Relaxed structures: Pb(111) on HfO2(100) (polar orthorhombic hafnia structure)

The metal film is strained to fit the substrate, and the learned potential PET-MAD placed it. DFT then relaxed the substrate's upper half and the film's two nearest planes, with the rest of the film rigid.

The interface (40 Hf, 80 O and 48 Pb atoms), relaxed in r2SCAN+rVV10:
168
Lattice="5.0179 5.0449 0 -15.0538 10.0897 0 0 0 32.4937" pbc="T T F"
O 0.029 1.264 5.5
O -4.989 6.309 5.5
O 0.029 6.309 5.5
O -10.007 11.354 5.5
O -4.989 11.354 5.5
O -2.546 3.974 5.725
O 2.472 3.974 5.725
O -12.582 9.019 5.725
O -7.564 9.019 5.725
O -2.546 9.019 5.725
Hf 1.206 2.541 6.446
Hf -8.83 7.586 6.446
Hf -3.812 7.586 6.446
Hf 1.206 7.586 6.446
Hf -8.83 12.631 6.446
Hf -6.225 5.145 6.627
Hf -1.207 5.145 6.627
Hf 3.811 5.145 6.627
Hf -11.243 10.19 6.627
Hf -6.225 10.19 6.627
O -2.273 1.667 7.285
O -7.291 6.712 7.285
O -2.273 6.712 7.285
O -12.309 11.757 7.285
O -7.291 11.757 7.285
O -4.897 3.818 7.59
O 0.121 3.818 7.59
O -9.915 8.863 7.59
O -4.897 8.863 7.59
O -9.915 13.908 7.59
O 0.131 1.307 8.073
O -4.887 6.352 8.073
O 0.131 6.352 8.073
O -9.905 11.396 8.073
O -4.887 11.396 8.073
O -2.229 4.288 8.456
O 2.789 4.288 8.456
O -12.265 9.333 8.456
O -7.247 9.333 8.456
O -2.229 9.333 8.456
Hf -1.204 2.564 9.026
Hf -11.24 7.609 9.026
Hf -6.222 7.609 9.026
Hf -1.204 7.609 9.026
Hf -11.24 12.653 9.026
Hf -3.864 5.08 9.335
Hf 1.154 5.08 9.335
Hf -13.9 10.125 9.335
Hf -8.882 10.125 9.335
Hf -3.864 10.125 9.335
O -7.889 6.874 9.875
O -2.871 6.874 9.875
O 2.147 6.874 9.875
O -12.907 11.919 9.875
O -7.889 11.919 9.875
O -5.222 3.781 10.414
O -0.204 3.781 10.414
O -10.24 8.826 10.414
O -5.222 8.826 10.414
O -10.24 13.871 10.414
O -0.204 1.258 10.576
O -5.222 6.303 10.576
O -0.204 6.303 10.576
O -10.24 11.348 10.576
O -5.222 11.348 10.576
O -2.858 4.328 11.087
O 2.16 4.325 11.091
O -12.894 9.371 11.088
O -7.875 9.369 11.088
O -2.859 9.372 11.093
Hf 1.15 2.554 11.652
Hf -8.881 7.597 11.653
Hf -3.862 7.596 11.652
Hf 1.154 7.598 11.656
Hf -8.881 12.643 11.653
Hf -6.221 5.074 11.961
Hf -1.205 5.075 11.962
Hf 3.81 5.078 11.961
Hf -11.239 10.119 11.957
Hf -6.223 10.118 11.961
O -2.219 1.766 12.517
O -7.238 6.809 12.524
O -2.221 6.813 12.517
O -12.259 11.857 12.521
O -7.24 11.851 12.514
O -4.896 3.818 12.914
O 0.123 3.813 12.915
O -9.914 8.86 12.909
O -4.893 8.855 12.921
O -9.915 13.906 12.918
O 0.125 1.274 13.406
O -4.895 6.316 13.415
O 0.129 6.318 13.393
O -9.911 11.363 13.403
O -4.89 11.361 13.395
O -2.291 4.198 13.697
O 2.733 4.198 13.711
O -12.325 9.241 13.694
O -7.305 9.236 13.703
O -2.28 9.245 13.712
Hf -1.218 2.615 14.342
Hf -6.24 7.646 14.34
Hf -11.247 7.657 14.331
Hf -1.208 7.65 14.336
Hf -11.262 12.69 14.328
Hf -3.818 5.054 14.591
Hf 1.198 5.061 14.583
Hf -13.861 10.093 14.568
Hf -8.833 10.103 14.581
Hf -3.827 10.091 14.568
O 2.446 6.525 15.249
O -7.56 11.553 15.245
O -7.602 6.516 15.257
O -2.53 6.493 15.251
O -12.588 11.537 15.251
O -4.971 3.702 15.485
O -0.015 3.772 15.484
O -10.02 8.783 15.474
O -5.034 8.806 15.487
O -10.012 13.809 15.484
Pb 0.989 7.484 18.123
Pb -0.655 1.616 18.212
Pb 1.87 4.151 18.234
Pb -1.522 4.978 18.151
Pb -4.851 5.889 18.184
Pb -8.202 6.673 18.151
Pb -2.361 8.389 18.224
Pb -5.702 9.225 18.223
Pb -12.386 10.875 18.208
Pb -9.866 13.396 18.206
Pb -9.031 10.065 18.272
Pb -6.537 12.579 18.284
Pb -0.1 3.574 20.916
Pb -3.434 4.425 20.94
Pb -6.773 5.25 20.92
Pb 2.419 6.09 20.925
Pb -0.913 6.954 20.97
Pb -4.267 7.772 20.954
Pb -7.605 8.628 21.043
Pb -10.961 9.46 20.986
Pb -14.3 10.331 21.015
Pb -5.085 11.159 21.049
Pb -8.442 11.975 21.018
Pb -11.802 12.844 21.041
Pb 1.446 2.032 23.934
Pb -1.899 2.873 23.934
Pb -5.245 3.714 23.934
Pb 3.955 4.555 23.934
Pb 0.609 5.395 23.934
Pb -2.736 6.236 23.934
Pb -6.081 7.077 23.934
Pb -9.426 7.918 23.934
Pb -12.772 8.759 23.934
Pb -3.572 9.599 23.934
Pb -6.917 10.44 23.934
Pb -10.263 11.281 23.934
Pb -0.506 1.472 26.795
Pb 2.003 3.994 26.795
Pb -1.342 4.835 26.795
Pb -4.687 5.676 26.795
Pb -8.033 6.516 26.795
Pb 1.167 7.357 26.795
Pb -2.178 8.198 26.795
Pb -5.524 9.039 26.795
Pb -8.869 9.88 26.795
Pb -12.214 10.721 26.795
Pb -6.36 12.402 26.795
Pb -9.705 13.243 26.795

The strained film alone (48 Pb atoms), relaxed in r2SCAN+rVV10:
48
Lattice="5.0179 5.0449 0 -15.0538 10.0897 0 0 0 32.4937" pbc="T T F"
Pb -0.688 1.633 18.239
Pb 1.823 4.155 18.239
Pb -1.525 4.994 18.244
Pb -4.875 5.838 18.233
Pb -8.213 6.667 18.209
Pb 0.983 7.516 18.244
Pb -2.364 8.36 18.231
Pb -5.706 9.196 18.234
Pb -9.049 10.034 18.237
Pb -12.396 10.876 18.234
Pb -6.54 12.561 18.235
Pb -9.888 13.398 18.225
Pb -0.089 3.576 20.969
Pb -3.436 4.418 20.966
Pb -6.783 5.264 20.958
Pb 2.423 6.098 20.969
Pb -0.926 6.942 20.965
Pb -4.27 7.78 20.964
Pb -7.615 8.624 20.968
Pb -10.959 9.459 20.964
Pb -14.304 10.301 20.963
Pb -5.112 11.14 20.967
Pb -8.455 11.986 20.96
Pb -11.798 12.822 20.964
Pb 1.446 2.032 23.934
Pb -1.899 2.873 23.934
Pb -5.245 3.714 23.934
Pb 3.955 4.555 23.934
Pb 0.609 5.395 23.934
Pb -2.736 6.236 23.934
Pb -6.081 7.077 23.934
Pb -9.426 7.918 23.934
Pb -12.772 8.759 23.934
Pb -3.572 9.599 23.934
Pb -6.917 10.44 23.934
Pb -10.263 11.281 23.934
Pb -0.506 1.472 26.795
Pb 2.003 3.994 26.795
Pb -1.342 4.835 26.795
Pb -4.687 5.676 26.795
Pb -8.033 6.516 26.795
Pb 1.167 7.357 26.795
Pb -2.178 8.198 26.795
Pb -5.524 9.039 26.795
Pb -8.869 9.88 26.795
Pb -12.214 10.721 26.795
Pb -6.36 12.402 26.795
Pb -9.705 13.243 26.795

The substrate's slab alone (40 Hf and 80 O atoms), relaxed in r2SCAN+rVV10:
120
Lattice="5.0179 5.0449 0 -15.0538 10.0897 0 0 0 32.4937" pbc="T T F"
O 0.029 1.264 5.5
O -4.989 6.309 5.5
O 0.029 6.309 5.5
O -10.007 11.354 5.5
O -4.989 11.354 5.5
O -2.546 3.974 5.725
O 2.472 3.974 5.725
O -12.582 9.019 5.725
O -7.564 9.019 5.725
O -2.546 9.019 5.725
Hf 1.206 2.541 6.446
Hf -8.83 7.586 6.446
Hf -3.812 7.586 6.446
Hf 1.206 7.586 6.446
Hf -8.83 12.631 6.446
Hf -6.225 5.145 6.627
Hf -1.207 5.145 6.627
Hf 3.811 5.145 6.627
Hf -11.243 10.19 6.627
Hf -6.225 10.19 6.627
O -2.273 1.667 7.285
O -7.291 6.712 7.285
O -2.273 6.712 7.285
O -12.309 11.757 7.285
O -7.291 11.757 7.285
O -4.897 3.818 7.59
O 0.121 3.818 7.59
O -9.915 8.863 7.59
O -4.897 8.863 7.59
O -9.915 13.908 7.59
O 0.131 1.307 8.073
O -4.887 6.352 8.073
O 0.131 6.352 8.073
O -9.905 11.396 8.073
O -4.887 11.396 8.073
O -2.229 4.288 8.456
O 2.789 4.288 8.456
O -12.265 9.333 8.456
O -7.247 9.333 8.456
O -2.229 9.333 8.456
Hf -1.204 2.564 9.026
Hf -11.24 7.609 9.026
Hf -6.222 7.609 9.026
Hf -1.204 7.609 9.026
Hf -11.24 12.653 9.026
Hf -3.864 5.08 9.335
Hf 1.154 5.08 9.335
Hf -13.9 10.125 9.335
Hf -8.882 10.125 9.335
Hf -3.864 10.125 9.335
O -7.889 6.874 9.875
O -2.871 6.874 9.875
O 2.147 6.874 9.875
O -12.907 11.919 9.875
O -7.889 11.919 9.875
O -5.222 3.781 10.414
O -0.204 3.781 10.414
O -10.24 8.826 10.414
O -5.222 8.826 10.414
O -10.24 13.871 10.414
O -0.204 1.258 10.576
O -5.222 6.303 10.576
O -0.204 6.303 10.576
O -10.24 11.348 10.576
O -5.222 11.348 10.576
O -2.855 4.322 11.085
O 2.162 4.322 11.085
O -12.891 9.367 11.085
O -7.873 9.367 11.085
O -2.855 9.367 11.085
Hf 1.156 2.553 11.652
Hf -8.88 7.598 11.652
Hf -3.862 7.598 11.652
Hf 1.156 7.598 11.652
Hf -8.88 12.642 11.652
Hf -6.224 5.077 11.956
Hf -1.206 5.077 11.956
Hf 3.812 5.077 11.956
Hf -11.242 10.121 11.956
Hf -6.224 10.121 11.956
O -2.235 1.749 12.531
O -7.253 6.794 12.531
O -2.235 6.794 12.531
O -12.271 11.838 12.531
O -7.253 11.838 12.531
O -4.885 3.827 12.91
O 0.133 3.827 12.91
O -9.903 8.872 12.91
O -4.885 8.872 12.91
O -9.903 13.917 12.91
O 0.119 1.291 13.398
O -4.899 6.336 13.398
O 0.119 6.336 13.398
O -9.917 11.381 13.398
O -4.899 11.381 13.398
O -2.277 4.177 13.69
O 2.741 4.177 13.69
O -12.313 9.222 13.69
O -7.295 9.222 13.69
O -2.277 9.222 13.69
Hf -1.208 2.615 14.357
Hf -11.244 7.66 14.357
Hf -6.226 7.66 14.357
Hf -1.208 7.66 14.357
Hf -11.244 12.704 14.357
Hf -3.812 5.057 14.535
Hf 1.206 5.057 14.535
Hf -13.848 10.101 14.535
Hf -8.83 10.101 14.535
Hf -3.812 10.101 14.535
O -7.561 6.487 15.259
O -2.543 6.487 15.259
O 2.475 6.487 15.259
O -12.579 11.532 15.259
O -7.561 11.532 15.259
O -4.991 3.782 15.482
O 0.027 3.782 15.482
O -10.009 8.827 15.482
O -4.991 8.827 15.482
O -10.009 13.872 15.482

The strained film alone (48 Pb atoms), relaxed in r2SCAN+rVV10:
48
Lattice="5.0179 5.0449 0 -15.0538 10.0897 0 0 0 32.4937" pbc="T T F"
Pb -0.742 1.662 17.721
Pb 1.767 4.184 17.721
Pb -1.579 5.025 17.721
Pb -4.924 5.866 17.721
Pb -8.269 6.707 17.721
Pb 0.93 7.547 17.721
Pb -2.415 8.388 17.721
Pb -5.76 9.229 17.721
Pb -9.106 10.07 17.721
Pb -12.451 10.911 17.721
Pb -6.597 12.592 17.721
Pb -9.942 13.433 17.721
Pb -0.159 3.617 20.461
Pb -3.504 4.458 20.461
Pb -6.849 5.299 20.461
Pb 2.35 6.14 20.461
Pb -0.995 6.98 20.461
Pb -4.34 7.821 20.461
Pb -7.686 8.662 20.461
Pb -11.031 9.503 20.461
Pb -14.376 10.344 20.461
Pb -5.176 11.184 20.461
Pb -8.522 12.025 20.461
Pb -11.867 12.866 20.461
Pb 1.288 2.142 23.443
Pb -2.057 2.983 23.443
Pb -5.403 3.824 23.443
Pb 3.797 4.664 23.443
Pb 0.451 5.505 23.443
Pb -2.894 6.346 23.443
Pb -6.239 7.187 23.443
Pb -9.584 8.028 23.443
Pb -12.93 8.868 23.443
Pb -3.73 9.709 23.443
Pb -7.075 10.55 23.443
Pb -10.421 11.391 23.443
Pb -0.664 1.581 26.304
Pb 1.845 4.104 26.304
Pb -1.5 4.945 26.304
Pb -4.845 5.785 26.304
Pb -8.191 6.626 26.304
Pb 1.009 7.467 26.304
Pb -2.336 8.308 26.304
Pb -5.682 9.149 26.304
Pb -9.027 9.99 26.304
Pb -12.372 10.83 26.304
Pb -6.518 12.512 26.304
Pb -9.863 13.353 26.304
